Relaxed structures from a DFT study of these cases:
- an O vacancy with added S near the interface of amorphous Al2O3 on amorphous InGaZnO4
- an O vacancy near the interface of amorphous Al2O3 on amorphous InGaZnO4

They can include metastable forms and reference structures, such as a clean host or a free molecule. Learned potentials proposed many of the starting structures, and made any amorphous part.

A periodic cell (Al52Ga20In20O157SZn20, charge +1, net moment 1 μB), relaxed in r2SCAN:
270
Lattice="11 0 0 0 11 0 0 0 25.6374" pbc="T T T"
O 0.229 9.925 0.236
Ga 8.361 3.695 0.293
In 2.57 3.943 0.499
Zn 6.853 0.192 0.642
Zn 3.54 0.518 0.67
O 8.971 5.268 1.127
In 10.933 6.118 1.128
In 3.462 7.519 1.061
O 1.355 7.721 1.11
In 9.343 9.042 1.051
O 5.808 3.186 1.245
O 3.884 5.447 1.194
Ga 5.726 5.142 1.254
S 6.197 7.537 1.361
O 3.073 2.196 1.634
O 9.091 2.603 1.621
O 3.332 9.767 1.588
Zn 10.996 2.856 1.669
O 0.403 0.927 1.762
Zn 1.443 9.704 1.825
O 0.948 4.451 2.155
O 5.769 0.234 2.289
O 9.682 7.477 2.522
O 8.809 10.484 2.544
Ga 5.823 2.037 2.629
Zn 8.493 5.732 3.01
Ga 10.38 0.245 3.133
O 6.408 5.33 3.053
O 4.319 7.621 3.088
Ga 2.852 1.971 3.434
In 4.35 9.867 3.442
Zn 8.857 2.777 3.534
O 0.431 9.676 3.504
O 1.131 6.673 3.692
O 7.187 1.945 3.851
O 4.61 2.581 3.939
Ga 10.786 7.916 3.949
Ga 1.332 4.815 3.961
O 2.922 0.285 4.104
Zn 5.021 4.585 4.188
O 1.617 2.943 4.336
O 9.379 4.445 4.287
In 6.132 7.266 4.338
In 7.482 10.833 4.263
Zn 2.926 7.03 4.35
O 6.073 9.328 4.441
O 10.086 1.375 4.548
O 3.21 5.113 4.565
O 8.008 6.81 5.048
Zn 1.659 10.097 5.016
O 3.072 8.764 5.088
Ga 5.686 2.28 5.587
Zn 0.078 2.861 5.633
O 6.207 4.062 5.666
O 10.719 8.046 5.746
O 8.824 10.032 5.671
O 0.836 4.837 5.867
O 6.593 0.78 6.01
In 8.334 4.889 6.019
O 5.071 6.718 6.098
In 2.745 3.962 6.382
O 4.076 2.23 6.59
In 9.834 0.472 6.741
Zn 0.341 6.47 6.733
In 8.764 8.166 6.691
O 0.921 10.668 6.723
In 3.973 8.234 6.958
Zn 2.702 0.833 7.115
O 9.674 2.594 7.055
O 1.441 2.459 7.165
O 4.168 10.317 7.343
Zn 5.659 5.303 7.411
O 9.478 6.197 7.403
O 1.839 7.595 7.571
O 7.019 8.717 7.796
In 6.411 10.755 7.773
O 7.455 4.432 7.867
Ga 0.865 9.185 7.861
O 3.966 4.444 8.005
O 8.439 0.37 8.375
Ga 4.356 2.659 8.541
O 10.153 8.864 8.467
O 6.033 1.857 8.621
In 8.051 2.536 8.557
In 0.237 3.03 8.793
O 3.304 1.11 9.105
Zn 8.588 5.506 9.059
O 4.215 8.259 9.085
O 5.901 6.056 9.284
O 1.946 9.686 9.343
Ga 3.867 10.147 9.251
O 10.929 1.026 9.365
Zn 2.254 7.523 9.565
O 9.468 3.804 9.672
In 6.321 8.088 9.67
O 5.673 10.372 9.875
Zn 1.616 0.475 10.038
O 1.667 3.89 10.013
Ga 9.989 7.919 10.08
O 8.318 7.065 10.226
In 9.361 0.174 10.398
O 4.51 3.372 10.383
Ga 4.682 5.241 10.361
O 0.472 6.906 10.37
Zn 5.996 1.333 10.548
O 7.927 1.698 10.655
O 3.18 6.352 10.783
Ga 2.848 2.992 11.191
O 9.745 9.347 11.277
O 2.131 1.376 11.628
In 1.188 5.319 11.608
In 9.143 3.007 11.725
O 3.412 9.342 11.775
O 5.412 5.895 12.031
Zn 7.501 6.353 11.983
Ga 4.221 7.481 11.963
O 5.917 8.433 11.981
O 5.183 1.208 12.259
O 10.972 3.634 12.301
Zn 5.047 10.301 12.323
O 10.064 0.988 12.455
O 8.117 4.638 12.455
O 2.801 4.182 12.572
Ga 0.861 1.257 12.922
Ga 9.805 8.944 13.093
O 8.313 7.774 13.251
Ga 2.293 9.126 13.261
Zn 4.34 4.855 13.434
O 0.547 8.287 13.389
O 3.241 7.373 13.49
O 0.539 5.624 13.626
Ga 5.956 2.015 13.673
O 7.824 2.201 13.74
Ga 6.694 8.453 13.794
O 1.5 10.76 13.813
O 5.875 3.817 14.019
Al 0.04 4.002 14.095
Al 7.725 4.096 14.085
O 6.272 10.212 14.057
O 0.743 2.36 14.356
Al 0.641 7.004 14.624
O 9.518 9.994 14.574
In 9.336 1.109 14.772
O 9.399 3.834 14.872
O 7.44 5.615 15.06
O 3.103 9.271 15.067
O 5.72 7.636 15.236
O 4.114 5.718 15.322
Al 3.627 7.541 15.303
O 5.335 1.468 15.37
Al 1.916 10.479 15.548
O 10.21 7.282 15.603
O 1.966 6.796 15.724
Al 6.197 10.95 15.662
O 3.05 3.402 15.76
Al 5.803 5.743 15.842
O 0.673 4.269 15.985
Al 2.446 5.063 16.046
Al 8.652 6.527 16.028
Al 1.377 2.521 16.06
Al 9.831 9.022 16.068
O 7.838 0.352 16.214
O 2.225 1.005 16.277
O 8.176 8.28 16.338
O 0.483 9.704 16.334
Al 4.591 2.794 16.368
O 10.497 1.901 16.534
Al 9.771 3.601 16.686
O 5.718 4.146 16.776
O 5.538 9.784 16.798
Al 6.511 8.248 16.936
O 8.922 5.198 17.205
O 8.045 2.87 17.261
O 3.948 7.698 17.281
O 6.626 6.423 17.394
Al 7.249 4.394 17.635
O 2.746 10.211 17.728
Al 7.89 1.202 17.763
O 2.506 5.229 17.823
Al 4.191 9.342 17.84
O 4.278 1.981 17.893
O 1.538 2.613 18.029
Al 1.007 9.621 18.041
Al 2.632 1.083 18.111
Al 2.726 6.894 18.317
O 10.326 3.563 18.494
O 1.375 7.985 18.545
O 10.179 9.128 18.489
O 6.467 0.601 18.638
Al 10.873 1.821 18.603
Al 1.173 4.325 18.659
O 6.738 8.543 18.717
O 0.855 0.232 18.81
O 9.305 0.861 18.754
O 0.143 5.777 18.93
Al 9.462 5.091 19.212
Al 7.211 6.835 19.159
O 8.952 6.882 19.32
Al 10.702 7.482 19.257
Al 5.094 1.586 19.44
O 7.454 4.805 19.353
O 4.556 9.402 19.639
Al 9.488 10.332 19.609
Al 6.381 10.032 19.77
O 3.335 0.958 19.87
O 3.472 6.762 19.928
O 1.936 4.255 20.347
O 0.454 1.953 20.416
O 5.93 2.903 20.447
O 5.966 6.463 20.392
O 7.998 10.222 20.467
Al 0.97 0.23 20.689
Al 4.846 7.833 20.728
Al 6.167 4.711 20.823
O 5.584 0.429 20.876
O 9.742 4.748 20.941
O 2.088 9.79 20.859
Al 3.751 10.557 20.919
O 0.099 7.528 20.99
O 10.448 10.388 21.044
Al 2.96 5.523 21.077
Al 1.298 3.02 21.467
O 6.199 8.861 21.476
Al 6.62 1.754 21.732
O 4.401 4.697 21.777
Al 0.05 5.809 21.78
Al 1.652 8.197 21.767
O 3.628 8.189 22.03
O 1.803 6.31 22.142
Al 7.62 9.691 22.099
O 8.24 2.446 22.21
Al 8.872 4.258 22.423
O 7.147 4.92 22.381
O 0.981 0.505 22.506
O 2.679 2.482 22.512
O 0.429 3.992 22.619
O 3.841 10.986 22.72
Al 10.599 10.279 22.84
Al 4.138 3.361 22.923
O 9.071 9.108 22.936
O 7.128 0.24 22.979
O 5.546 2.266 23.104
O 9.807 5.966 23.07
Al 2.435 0.87 23.305
O 0.746 8.883 23.264
Al 5.381 0.135 23.635
Al 9.353 7.51 23.715
Al 4.16 8.171 23.674
Al 8.585 1.629 23.787
Al 6.613 5.812 23.834
O 9.974 0.551 24.139
O 5.249 6.869 24.097
O 9.308 3.574 24.197
O 7.69 7.186 24.195
O 5.384 9.408 24.164
Al 0.098 3.918 24.317
O 4.094 3.525 24.678
O 2.82 8.192 24.776
Al 6.575 8.357 24.924
O 2.119 0.526 24.963
Al 1.008 8.448 25.013
Al 5.714 2.695 25.082
O 5.173 0.898 25.244
O 7.481 2.002 25.16
O 6.666 4.603 25.164
O 1.012 5.135 25.194
O 10.279 7.667 25.217
O 0.566 2.569 25.354
Al 0.4 0.745 25.497
O 7.685 9.611 25.587

A periodic cell (Al52Ga20In20O157SZn20, charge +1, net moment 1 μB), relaxed in r2SCAN:
270
Lattice="11 0 0 0 11 0 0 0 25.6374" pbc="T T T"
O 0.283 9.933 0.225
Ga 8.357 3.738 0.302
In 2.589 3.949 0.502
Zn 7.053 0.314 0.739
Zn 3.585 0.532 0.687
In 9.396 9.078 1.016
O 9.02 5.285 1.141
In 3.546 7.542 1.13
O 1.384 7.737 1.149
O 5.815 3.183 1.183
Ga 5.724 5.158 1.174
O 3.882 5.426 1.234
In 10.967 6.147 1.18
S 6.193 7.519 1.24
O 9.083 2.622 1.619
O 3.308 9.838 1.647
O 0.395 0.959 1.745
O 3.082 2.197 1.665
Zn 10.987 2.894 1.656
Zn 1.426 9.688 1.855
O 0.958 4.461 2.183
O 5.826 0.276 2.338
O 8.719 10.6 2.409
O 9.617 7.555 2.511
Ga 5.739 2.102 2.607
O 6.349 5.329 3.003
Zn 8.424 5.812 2.969
Ga 10.291 0.307 3.054
O 4.115 7.641 3.193
Ga 2.775 2.003 3.453
Zn 8.793 2.872 3.509
O 0.327 9.734 3.497
In 4.173 9.834 3.558
O 0.946 6.674 3.738
O 7.108 2.081 3.851
O 4.532 2.641 3.932
Ga 1.257 4.832 4.005
Ga 10.666 7.987 3.973
Zn 4.895 4.656 4.101
In 7.288 10.883 4.099
O 2.84 0.351 4.208
In 5.971 7.284 4.217
O 9.332 4.524 4.282
O 1.542 2.967 4.377
Zn 2.731 7.092 4.385
O 10.038 1.442 4.479
O 5.935 9.352 4.499
O 3.114 5.154 4.638
O 7.874 6.857 4.954
Zn 1.5 10.198 5.05
O 2.842 8.831 5.196
O 8.691 10.021 5.428
Ga 5.652 2.377 5.533
O 6.098 4.181 5.629
Zn 0.063 2.93 5.693
O 10.592 8.126 5.783
O 6.52 0.843 5.936
O 0.78 4.88 5.947
In 8.215 4.958 5.961
O 5.024 6.795 6.104
In 9.686 0.511 6.436
In 2.721 4.047 6.458
In 8.579 8.201 6.542
O 4.077 2.324 6.63
Zn 0.211 6.524 6.741
O 0.747 10.749 6.756
In 3.867 8.273 6.932
Zn 2.686 0.909 7.111
O 9.682 2.584 7.051
O 1.447 2.515 7.238
O 4.095 10.377 7.325
Zn 5.606 5.356 7.356
O 9.325 6.292 7.384
O 1.683 7.65 7.619
In 6.293 10.786 7.662
O 7.406 4.391 7.815
O 6.988 8.783 7.784
Ga 0.765 9.267 7.885
O 8.382 0.376 8.111
O 3.95 4.503 8.109
In 8.039 2.51 8.51
Ga 4.363 2.678 8.575
O 6.027 1.844 8.651
O 10.08 9.033 8.654
In 0.179 3.021 8.835
Zn 8.485 5.486 9.033
O 4.152 8.288 9.048
O 3.285 1.14 9.141
O 5.917 6.096 9.233
Ga 3.823 10.186 9.231
O 1.905 9.746 9.346
Zn 2.225 7.592 9.563
In 6.281 8.123 9.643
O 10.885 1.127 9.657
O 9.367 3.752 9.698
O 5.652 10.342 9.81
In 9.326 10.843 9.924
Zn 1.604 0.503 10.12
O 1.587 3.855 10.132
O 8.296 7.042 10.235
Ga 9.965 7.874 10.156
Ga 4.661 5.257 10.262
O 4.507 3.393 10.404
O 0.476 6.91 10.389
Zn 6.057 1.203 10.539
O 8.009 1.393 10.574
O 3.187 6.386 10.752
Ga 2.874 2.985 11.231
O 9.745 9.348 11.315
In 1.292 5.4 11.623
O 2.178 1.373 11.712
In 9.084 2.72 11.729
O 3.402 9.341 11.8
Ga 4.247 7.489 11.945
O 5.446 5.894 11.96
Zn 7.517 6.275 11.963
O 5.915 8.458 11.965
O 5.203 1.201 12.239
O 10.779 3.772 12.339
O 8.229 4.556 12.413
Zn 5.019 10.3 12.386
O 2.825 4.223 12.577
O 10.163 1.101 12.771
Ga 0.986 1.2 13.075
Ga 9.808 8.92 13.107
O 8.322 7.727 13.227
Ga 2.32 9.096 13.305
Zn 4.387 4.892 13.406
O 0.572 8.272 13.398
O 3.283 7.324 13.478
O 0.537 5.627 13.607
Ga 5.954 2.027 13.656
O 7.822 2.179 13.696
Ga 6.719 8.435 13.769
O 1.569 10.715 13.931
O 5.925 3.839 13.96
Al 7.784 4.069 14.066
O 6.285 10.193 14.054
Al 0.075 4.035 14.192
O 1.022 2.542 14.279
Al 0.666 6.995 14.638
O 9.524 9.933 14.597
In 9.335 1.062 14.784
O 9.43 3.795 14.885
O 7.495 5.591 15.032
O 3.182 9.226 15.071
O 5.765 7.612 15.221
O 4.171 5.695 15.324
Al 3.692 7.505 15.301
O 5.361 1.465 15.355
O 10.239 7.237 15.619
O 2.015 6.774 15.7
Al 2.022 10.419 15.67
Al 6.213 10.935 15.657
O 3.111 3.408 15.812
Al 5.863 5.711 15.829
O 0.711 4.291 16.008
Al 1.444 2.532 16.054
Al 2.507 5.06 16.067
Al 8.671 6.498 16.055
Al 9.871 8.98 16.077
O 7.854 0.333 16.207
O 2.278 1.011 16.282
O 10.568 1.892 16.436
Al 4.633 2.768 16.397
O 8.218 8.254 16.355
O 0.521 9.656 16.357
Al 9.79 3.551 16.7
O 5.78 4.11 16.756
O 5.565 9.761 16.787
Al 6.548 8.23 16.932
O 8.948 5.151 17.204
O 8.088 2.82 17.26
O 3.993 7.665 17.282
O 6.68 6.398 17.371
Al 7.293 4.344 17.643
O 2.768 10.168 17.649
Al 7.926 1.155 17.774
O 2.547 5.223 17.838
Al 4.227 9.312 17.843
O 4.324 1.948 17.911
O 1.569 2.604 18.032
Al 2.665 1.071 18.123
Al 1.023 9.587 18.07
Al 2.775 6.881 18.338
O 10.35 3.519 18.492
O 10.223 9.103 18.528
O 6.507 0.555 18.632
Al 10.932 1.803 18.648
O 1.415 7.956 18.557
O 9.371 0.824 18.725
Al 1.2 4.319 18.655
O 6.772 8.515 18.707
O 0.923 0.218 18.809
O 0.154 5.754 18.89
Al 9.489 5.062 19.219
Al 7.24 6.809 19.159
O 7.495 4.767 19.349
O 8.98 6.853 19.328
Al 10.735 7.448 19.273
Al 5.142 1.544 19.46
O 4.578 9.367 19.626
Al 9.528 10.316 19.633
Al 6.413 9.99 19.781
O 3.355 0.912 19.869
O 3.5 6.75 19.945
O 1.934 4.257 20.348
O 0.501 1.932 20.43
O 5.996 2.845 20.449
O 5.989 6.422 20.37
O 8.034 10.217 20.473
Al 1.039 0.211 20.702
Al 4.879 7.796 20.743
Al 6.187 4.663 20.82
O 5.594 0.387 20.861
O 9.803 4.717 20.942
O 2.128 9.759 20.851
Al 3.801 10.517 20.939
O 0.151 7.486 20.999
Al 2.992 5.5 21.078
O 10.503 10.387 21.052
O 6.247 8.827 21.429
Al 1.342 3.008 21.48
O 4.427 4.637 21.7
Al 6.637 1.699 21.794
Al 0.103 5.78 21.808
Al 1.707 8.179 21.783
O 3.667 8.202 22.04
Al 7.647 9.663 22.1
O 8.29 2.392 22.229
O 1.859 6.291 22.167
O 7.204 4.891 22.344
Al 8.899 4.229 22.403
O 1.055 0.486 22.51
O 2.736 2.473 22.495
O 0.486 3.987 22.638
O 3.903 10.963 22.743
Al 4.176 3.384 22.933
O 9.121 9.108 22.929
Al 10.656 10.273 22.851
O 7.058 0.166 22.964
O 5.626 2.376 23.122
O 9.837 5.943 23.08
Al 2.507 0.873 23.314
O 0.8 8.871 23.272
Al 9.37 7.496 23.702
Al 4.19 7.971 23.688
Al 5.403 10.938 23.71
Al 8.714 1.719 23.84
Al 6.629 5.79 23.784
O 5.095 6.524 23.87
O 10.049 0.571 24.143
O 7.657 7.226 24.092
O 9.35 3.558 24.198
O 5.426 9.217 24.169
Al 0.134 3.952 24.333
O 4.091 3.48 24.693
O 2.867 8.136 24.81
O 2.173 0.555 24.972
Al 5.735 2.637 25.031
Al 1.063 8.426 25.025
Al 6.761 8.451 25.001
O 6.745 4.609 25.145
O 5.222 0.834 25.238
O 7.532 1.988 25.165
O 1.024 5.168 25.222
O 10.299 7.669 25.209
O 0.608 2.597 25.362
Al 0.459 0.763 25.496
O 7.804 9.747 25.528

A periodic cell (Al52Ga20In20O157SZn20, charge +2), relaxed in r2SCAN:
270
Lattice="11 0 0 0 11 0 0 0 25.6374" pbc="T T T"
O 7.618 9.406 0.034
Ga 8.39 3.681 0.215
O 0.175 9.925 0.206
In 2.574 3.944 0.485
Zn 3.49 0.515 0.706
Zn 6.449 10.703 0.797
O 8.976 5.266 1.056
In 10.911 6.088 1.065
In 3.33 7.536 1.069
O 1.27 7.731 1.097
In 9.357 9.013 1.096
O 5.756 3.126 1.229
Ga 5.692 5.019 1.216
O 3.914 5.518 1.155
O 3.033 2.209 1.64
O 9.105 2.614 1.578
Zn 0.008 2.842 1.639
O 0.392 0.898 1.732
S 6.15 8.214 1.651
O 3.267 9.731 1.658
Zn 1.381 9.78 1.797
O 0.954 4.454 2.127
O 5.492 0.29 2.316
O 9.692 7.429 2.538
Ga 5.843 2.033 2.642
O 8.798 10.423 2.616
O 4.797 7.734 2.718
O 6.418 5.46 2.897
Zn 8.491 5.716 2.915
Ga 10.367 0.252 3.126
Ga 2.889 1.993 3.45
Zn 8.874 2.786 3.488
O 0.423 9.672 3.503
In 4.335 9.929 3.515
O 1.226 6.698 3.671
O 7.217 1.894 3.816
O 4.642 2.639 3.936
Ga 1.344 4.825 3.925
Ga 10.826 7.887 3.934
Zn 5.103 4.65 4.134
O 2.909 0.332 4.188
O 9.34 4.482 4.232
O 1.647 2.968 4.335
In 7.609 10.867 4.43
O 10.072 1.421 4.487
O 3.261 5.11 4.5
In 6.223 7.372 4.453
O 6.086 9.428 4.549
Zn 2.938 6.972 4.556
O 3.17 8.752 5.003
Zn 1.655 10.052 4.997
O 8.049 6.855 5.133
Ga 5.715 2.324 5.587
Zn 0.091 2.78 5.607
O 6.262 4.108 5.602
O 10.771 8.027 5.732
O 0.857 4.843 5.826
O 8.937 10.091 5.829
In 8.396 4.902 6.018
O 6.673 0.876 6.083
O 5.03 6.718 6.054
In 2.753 3.932 6.329
O 4.103 2.228 6.567
Zn 0.38 6.456 6.733
O 1.01 10.633 6.733
In 8.832 8.182 6.752
In 9.954 0.444 7.027
In 4.039 8.273 6.979
Zn 2.74 0.822 7.079
O 1.445 2.445 7.139
O 9.692 2.581 7.075
Zn 5.673 5.296 7.405
O 9.537 6.191 7.424
O 4.208 10.329 7.355
O 1.913 7.584 7.539
O 7.474 4.448 7.842
O 7.013 8.716 7.787
In 6.416 10.774 7.804
O 3.97 4.445 7.946
Ga 0.933 9.153 7.865
O 8.399 0.36 8.477
Ga 4.347 2.673 8.531
O 10.207 8.873 8.464
O 6.024 1.882 8.638
In 8.038 2.55 8.568
In 0.241 3.055 8.768
O 3.297 1.118 9.08
Zn 8.606 5.512 9.064
O 4.239 8.269 9.096
O 10.893 0.98 9.224
O 5.907 6.058 9.27
Ga 3.879 10.159 9.286
O 1.971 9.681 9.355
Zn 2.294 7.51 9.566
O 9.476 3.81 9.669
In 6.343 8.093 9.683
O 5.676 10.392 9.898
Zn 1.59 0.496 9.971
O 1.658 3.905 9.997
Ga 10.018 7.937 10.097
O 8.341 7.079 10.219
O 4.496 3.386 10.365
Ga 4.71 5.247 10.379
O 0.501 6.917 10.357
In 9.351 0.21 10.456
Zn 5.988 1.37 10.565
O 7.912 1.752 10.676
O 3.202 6.347 10.789
Ga 2.836 3.001 11.175
O 9.758 9.358 11.288
O 2.089 1.387 11.569
In 1.195 5.332 11.619
In 9.148 3.041 11.733
O 3.436 9.341 11.768
O 5.431 5.894 12.038
Zn 7.523 6.377 12
Ga 4.241 7.484 11.97
O 5.942 8.428 11.98
O 5.173 1.217 12.269
O 10.987 3.64 12.304
Zn 5.066 10.305 12.325
O 10.077 0.998 12.392
O 8.129 4.662 12.471
O 2.8 4.176 12.568
Ga 0.861 1.26 12.904
Ga 9.815 8.959 13.11
Ga 2.303 9.123 13.247
O 8.326 7.787 13.263
Zn 4.341 4.845 13.435
O 0.553 8.292 13.393
O 3.244 7.371 13.482
O 0.53 5.632 13.63
Ga 5.967 2.012 13.68
O 7.838 2.2 13.746
Ga 6.706 8.455 13.811
O 1.512 10.765 13.783
O 5.883 3.815 14.014
Al 0.037 4.005 14.104
Al 7.727 4.102 14.094
O 6.276 10.213 14.06
O 0.697 2.333 14.358
Al 0.635 7.011 14.633
O 9.524 10.011 14.592
In 9.333 1.12 14.81
O 9.396 3.839 14.882
O 7.437 5.619 15.067
O 3.103 9.273 15.057
O 5.714 7.635 15.237
O 4.111 5.713 15.313
Al 3.624 7.541 15.299
O 5.336 1.466 15.372
Al 1.911 10.481 15.52
O 10.21 7.29 15.621
O 3.043 3.394 15.748
O 1.967 6.795 15.721
Al 6.193 10.947 15.668
Al 5.797 5.741 15.842
O 0.674 4.262 15.972
Al 2.444 5.058 16.037
Al 8.651 6.529 16.034
Al 1.37 2.514 16.057
Al 9.826 9.03 16.103
O 7.83 0.35 16.229
O 2.219 0.997 16.269
O 8.163 8.28 16.334
O 0.494 9.705 16.319
Al 4.584 2.79 16.365
O 10.489 1.901 16.549
Al 9.763 3.602 16.695
O 5.71 4.142 16.772
O 5.536 9.781 16.804
Al 6.502 8.242 16.939
O 8.919 5.197 17.213
O 8.038 2.872 17.267
O 3.943 7.695 17.277
O 6.617 6.415 17.399
Al 7.237 4.396 17.635
O 2.748 10.212 17.74
Al 7.876 1.205 17.774
O 2.498 5.224 17.813
Al 4.187 9.336 17.841
O 4.267 1.977 17.889
O 1.533 2.603 18.024
Al 1.012 9.619 18.023
Al 2.625 1.077 18.104
Al 2.719 6.888 18.309
O 10.157 9.123 18.441
O 10.326 3.561 18.495
O 1.363 7.979 18.533
Al 10.865 1.814 18.602
O 6.455 0.603 18.651
Al 1.18 4.313 18.663
O 6.723 8.532 18.723
O 0.842 0.22 18.808
O 9.292 0.858 18.76
O 0.15 5.762 18.968
Al 9.457 5.079 19.215
Al 7.203 6.825 19.162
Al 10.693 7.476 19.239
O 8.946 6.872 19.309
Al 5.073 1.582 19.437
O 7.435 4.797 19.357
O 4.549 9.396 19.645
Al 9.476 10.318 19.59
Al 6.372 10.026 19.767
O 3.329 0.953 19.872
O 3.473 6.752 19.919
O 1.977 4.226 20.331
O 0.455 1.942 20.417
O 5.963 6.458 20.411
O 5.891 2.905 20.453
O 7.99 10.198 20.462
Al 0.956 0.216 20.685
Al 4.835 7.824 20.725
Al 6.156 4.705 20.822
O 5.58 0.418 20.89
O 9.711 4.73 20.944
O 2.083 9.776 20.858
Al 3.738 10.548 20.912
O 0.074 7.543 20.971
O 10.436 10.369 21.028
Al 2.956 5.518 21.076
Al 1.313 3.011 21.453
O 6.181 8.851 21.491
Al 6.597 1.755 21.71
Al 1.628 8.185 21.748
O 4.39 4.698 21.82
Al 0.027 5.814 21.751
O 3.625 8.144 22.043
O 1.78 6.314 22.109
Al 7.611 9.666 22.093
O 8.209 2.43 22.197
Al 8.852 4.246 22.43
O 7.107 4.887 22.405
O 0.961 0.481 22.508
O 2.67 2.45 22.524
O 0.466 4.015 22.586
O 3.819 10.935 22.724
Al 10.577 10.26 22.822
Al 4.128 3.327 22.927
O 9.052 9.099 22.942
O 7.147 0.217 23
O 9.801 5.989 23.039
O 5.496 2.172 23.101
O 0.724 8.872 23.249
Al 2.418 0.834 23.305
Al 5.375 0.12 23.606
Al 8.493 1.528 23.741
Al 9.315 7.499 23.707
Al 4.122 8.193 23.689
Al 6.571 5.788 23.84
O 9.937 0.535 24.118
O 9.342 3.65 24.16
O 5.229 6.9 24.246
O 7.655 7.147 24.173
O 5.385 9.393 24.165
Al 0.12 3.924 24.276
O 4.12 3.491 24.691
O 2.779 8.218 24.785
Al 6.475 8.219 24.919
O 2.101 0.501 24.971
Al 0.953 8.454 24.991
O 7.465 2.131 25.056
Al 5.704 2.584 25.089
O 6.65 4.694 25.236
O 1.055 5.133 25.163
O 10.239 7.66 25.21
O 5.176 0.808 25.264
O 0.566 2.567 25.322
Al 0.359 0.747 25.456
